Relaxed structures from a DFT study of Pt on Cu's site at the coherent twin boundary on (111) in Cu (Fm-3m)

They can include metastable forms and reference structures, such as a clean host or a free molecule. Learned potentials proposed many of the starting structures, and made any amorphous part.

A guest at one site (Cu191Pt), relaxed in r2SCAN:
192
Lattice="7.5852 -4.3793 0 0 8.7586 0 0 0 33.0426" pbc="T T T"
Cu 5.055 -2.919 2.07
Cu 1.286 -0.742 2.103
Cu 3.8 -0.733 2.07
Cu 6.32 -0.722 2.07
Cu 0 1.485 2.103
Cu 2.53 1.461 2.07
Cu 5.05 1.455 2.07
Cu 3.785 3.646 2.07
Cu 6.299 3.637 2.103
Cu 1.265 3.658 2.07
Cu 0 5.837 2.07
Cu 2.535 5.834 2.07
Cu 6.32 -3.649 4.145
Cu 2.534 -1.463 4.14
Cu 5.061 -1.461 4.134
Cu 1.265 0.731 4.145
Cu 3.789 0.727 4.134
Cu 6.32 0.734 4.134
Cu 0 2.926 4.14
Cu 2.524 2.919 4.134
Cu 5.051 2.916 4.14
Cu 1.265 5.113 4.134
Cu 3.796 5.106 4.134
Cu 0 7.297 4.145
Cu 3.795 -2.191 6.197
Cu 6.322 -2.189 6.201
Cu 0 0 6.204
Cu 2.529 -0.001 6.201
Cu 5.057 0 6.194
Cu 1.263 2.191 6.201
Cu 3.79 2.188 6.197
Cu 6.32 2.19 6.201
Cu 0 4.382 6.197
Cu 2.528 4.379 6.194
Cu 5.056 4.378 6.201
Cu 1.265 6.569 6.201
Cu 5.057 -2.92 8.265
Cu 1.264 -0.73 8.268
Cu 3.793 -0.73 8.264
Cu 6.321 -0.729 8.264
Cu 0 1.46 8.268
Cu 2.528 1.46 8.265
Cu 5.056 1.459 8.264
Cu 3.792 3.649 8.264
Cu 6.321 3.649 8.268
Cu 1.265 3.65 8.264
Cu 0 5.839 8.265
Cu 2.529 5.838 8.264
Cu 3.792 -2.189 10.331
Cu 6.321 -2.189 10.332
Cu 0 0 10.333
Cu 2.529 0 10.332
Cu 5.057 0 10.332
Cu 1.264 2.19 10.332
Cu 3.793 2.19 10.331
Cu 6.321 2.189 10.332
Cu 0 4.379 10.331
Cu 2.528 4.379 10.332
Cu 5.056 4.379 10.332
Cu 1.264 6.569 10.332
Cu 6.321 -3.649 12.393
Cu 2.528 -1.46 12.393
Cu 5.056 -1.46 12.392
Cu 1.264 0.73 12.393
Cu 3.793 0.73 12.392
Cu 6.321 0.73 12.392
Cu 0 2.92 12.393
Cu 2.529 2.92 12.392
Cu 5.057 2.92 12.393
Cu 1.264 5.109 12.392
Cu 3.792 5.109 12.392
Cu 0 7.299 12.393
Cu 5.057 -2.92 14.454
Cu 1.264 -0.73 14.454
Cu 3.793 -0.73 14.454
Cu 6.321 -0.73 14.454
Cu 0 1.46 14.454
Cu 2.528 1.46 14.454
Cu 5.057 1.46 14.454
Cu 1.264 3.649 14.454
Cu 3.793 3.65 14.454
Cu 6.321 3.649 14.454
Cu 0 5.839 14.454
Cu 2.528 5.839 14.454
Cu 3.793 -2.19 16.516
Cu 6.321 -2.189 16.516
Cu 0 0 16.516
Cu 2.529 0 16.516
Cu 5.057 0 16.516
Cu 1.264 2.19 16.516
Cu 3.793 2.19 16.516
Cu 6.321 2.189 16.516
Cu 0 4.379 16.516
Cu 2.528 4.379 16.516
Cu 5.056 4.379 16.516
Cu 1.264 6.569 16.516
Cu 6.321 -3.649 18.577
Cu 2.528 -1.46 18.577
Cu 5.057 -1.46 18.577
Cu 1.264 0.73 18.577
Cu 3.793 0.73 18.577
Cu 6.321 0.73 18.577
Cu 0 2.919 18.577
Cu 2.528 2.92 18.577
Cu 5.057 2.92 18.577
Cu 1.264 5.109 18.577
Cu 3.793 5.109 18.577
Cu 0 7.299 18.577
Cu 5.057 -2.92 20.639
Cu 1.264 -0.73 20.639
Cu 3.793 -0.73 20.639
Cu 6.321 -0.73 20.639
Cu 0 1.46 20.639
Cu 2.528 1.46 20.639
Cu 5.056 1.46 20.639
Cu 1.264 3.65 20.639
Cu 3.792 3.649 20.639
Cu 6.321 3.649 20.639
Cu 0 5.839 20.639
Cu 2.529 5.839 20.639
Cu 3.793 -2.19 22.701
Cu 6.321 -2.189 22.699
Cu 0 0 22.698
Cu 2.529 0 22.699
Cu 5.057 0 22.7
Cu 1.264 2.19 22.699
Cu 3.792 2.189 22.701
Cu 6.321 2.189 22.699
Cu 0 4.38 22.701
Cu 2.528 4.379 22.7
Cu 5.056 4.379 22.699
Cu 1.264 6.569 22.699
Cu 6.321 -3.649 24.764
Cu 2.528 -1.46 24.766
Cu 5.056 -1.459 24.767
Cu 1.264 0.73 24.764
Cu 3.793 0.73 24.767
Cu 6.321 0.729 24.767
Cu 0 2.919 24.766
Cu 2.529 2.92 24.767
Cu 5.057 2.92 24.766
Cu 1.265 5.108 24.767
Cu 3.792 5.109 24.767
Cu 0 7.298 24.764
Cu 3.79 -2.188 26.835
Cu 6.32 -2.19 26.831
Cu 0 0 26.828
Cu 2.529 0.001 26.831
Cu 5.057 0 26.838
Cu 1.265 2.189 26.831
Cu 3.795 2.191 26.835
Cu 6.322 2.189 26.831
Cu 0 4.377 26.835
Cu 2.528 4.379 26.838
Cu 5.056 4.38 26.831
Cu 1.263 6.568 26.831
Cu 5.051 -2.916 28.892
Cu 1.265 -0.731 28.887
Cu 3.789 -0.727 28.898
Cu 6.32 -0.734 28.898
Cu 0 1.461 28.887
Cu 2.534 1.463 28.892
Cu 5.061 1.461 28.898
Cu 1.265 3.645 28.898
Cu 6.32 3.649 28.887
Cu 3.796 3.653 28.898
Cu 0 5.833 28.892
Cu 2.524 5.84 28.898
Cu 6.299 -3.637 30.929
Cu 1.286 0.742 30.929
Cu 0 7.274 30.929
Cu 2.53 -1.461 30.962
Cu 5.05 -1.455 30.962
Cu 3.8 0.733 30.962
Cu 6.32 0.722 30.962
Cu 0 2.921 30.962
Cu 2.535 2.924 30.962
Cu 5.055 2.919 30.962
Cu 1.265 5.101 30.962
Cu 3.785 5.113 30.962
Cu 3.793 -2.19 33.037
Cu 6.301 -2.154 33.037
Pt 0 0 33.037
Cu 2.569 0 33.037
Cu 5.057 0 33.037
Cu 1.285 2.225 33.037
Cu 3.793 2.19 33.037
Cu 6.301 2.154 33.037
Cu 0 4.379 33.037
Cu 2.528 4.379 33.037
Cu 5.016 4.379 33.037
Cu 1.285 6.534 33.037
